Relaxed point defects in NiGe2 (Cmce)

Each is one defect in a periodic cell, named by the atoms that it adds and removes. Nearby atoms may have rearranged, and its site needn't be the most stable one. Unless it was free, the lattice is the bulk crystal's, which may come from another functional.

One interstitial Cl atom (ClGe48Ni24), relaxed in r2SCAN with the lattice free:
73
Lattice="-10.8722 0.1242 -0.026 5.3231 8.6305 -5.7673 -0.2531 17.3515 -23.1706" pbc="T T T"
Ge 2.353 24.502 -27.516
Ge -3.1 24.557 -27.524
Ge -0.337 24.034 -26.981
Ni 3.816 23.088 -26.02
Ni -4.573 23.189 -26.03
Ge -0.333 22.24 -25.188
Ge -3.04 21.8 -24.682
Ge 2.342 21.698 -24.639
Ge -0.304 19.395 -24.096
Ge -5.798 22.242 -24.025
Ni -7.087 20.27 -23.391
Ni -4.436 20.252 -23.389
Ni -9.911 17.478 -23.182
Ni -1.555 17.44 -23.138
Ge -5.701 18.342 -22.319
Ge -3.03 18.777 -21.755
Ge 2.475 18.761 -21.74
Ge -0.222 18.265 -21.184
Ni -4.43 17.333 -20.303
Ni -6.958 17.366 -20.346
Ge -0.262 16.452 -19.393
Ge -2.975 15.936 -18.868
Ge -8.426 16.043 -18.915
Ge -5.687 16.455 -18.318
Ni -4.455 14.479 -17.412
Ni -6.941 14.581 -17.443
Ni -1.565 17.424 -17.445
Ni 0.927 17.363 -17.4
Ge -0.396 15.39 -16.592
Ge -5.54 12.491 -16.503
Ge -8.185 12.844 -16.194
Ge 2.475 16.06 -16.194
Ge -2.849 13.045 -16.031
Ge -3.091 16.01 -16.046
Ge -5.705 15.378 -15.399
Cl -0.121 11.98 -14.912
Ni 2.818 14.446 -14.566
Ni -1.727 14.774 -14.594
Ni -6.824 11.577 -14.495
Ni -4.313 11.63 -14.503
Ge 0.602 14.584 -14.281
Ge -5.631 13.62 -13.58
Ge -0.176 10.366 -13.302
Ge -8.304 10.19 -13.105
Ge -2.918 10.198 -13.081
Ge -2.879 13.153 -13.074
Ge 2.637 12.802 -12.871
Ge -5.588 10.762 -12.53
Ge -0.291 13.47 -12.237
Ni -1.472 11.535 -11.499
Ni 1.088 11.529 -11.509
Ge -0.18 9.524 -10.64
Ge -2.935 10.15 -10.13
Ge 2.541 10.067 -10.136
Ge -5.665 9.691 -9.656
Ni -1.449 8.656 -8.768
Ni 1.048 8.643 -8.705
Ge -5.721 8.104 -7.73
Ge -8.335 7.422 -7.251
Ge -2.722 7.447 -7.059
Ge -0.088 7.8 -6.664
Ni 1.155 5.754 -5.806
Ni -1.338 5.751 -5.744
Ge -0.061 3.775 -4.899
Ge -5.594 6.774 -4.86
Ge -8.258 4.41 -4.36
Ge -2.812 4.358 -4.297
Ge -5.522 3.844 -3.775
Ni -9.711 2.99 -2.944
Ni -1.327 2.959 -2.926
Ge -5.508 2.017 -2.042
Ge -8.25 1.55 -1.555
Ge -2.76 1.497 -1.528
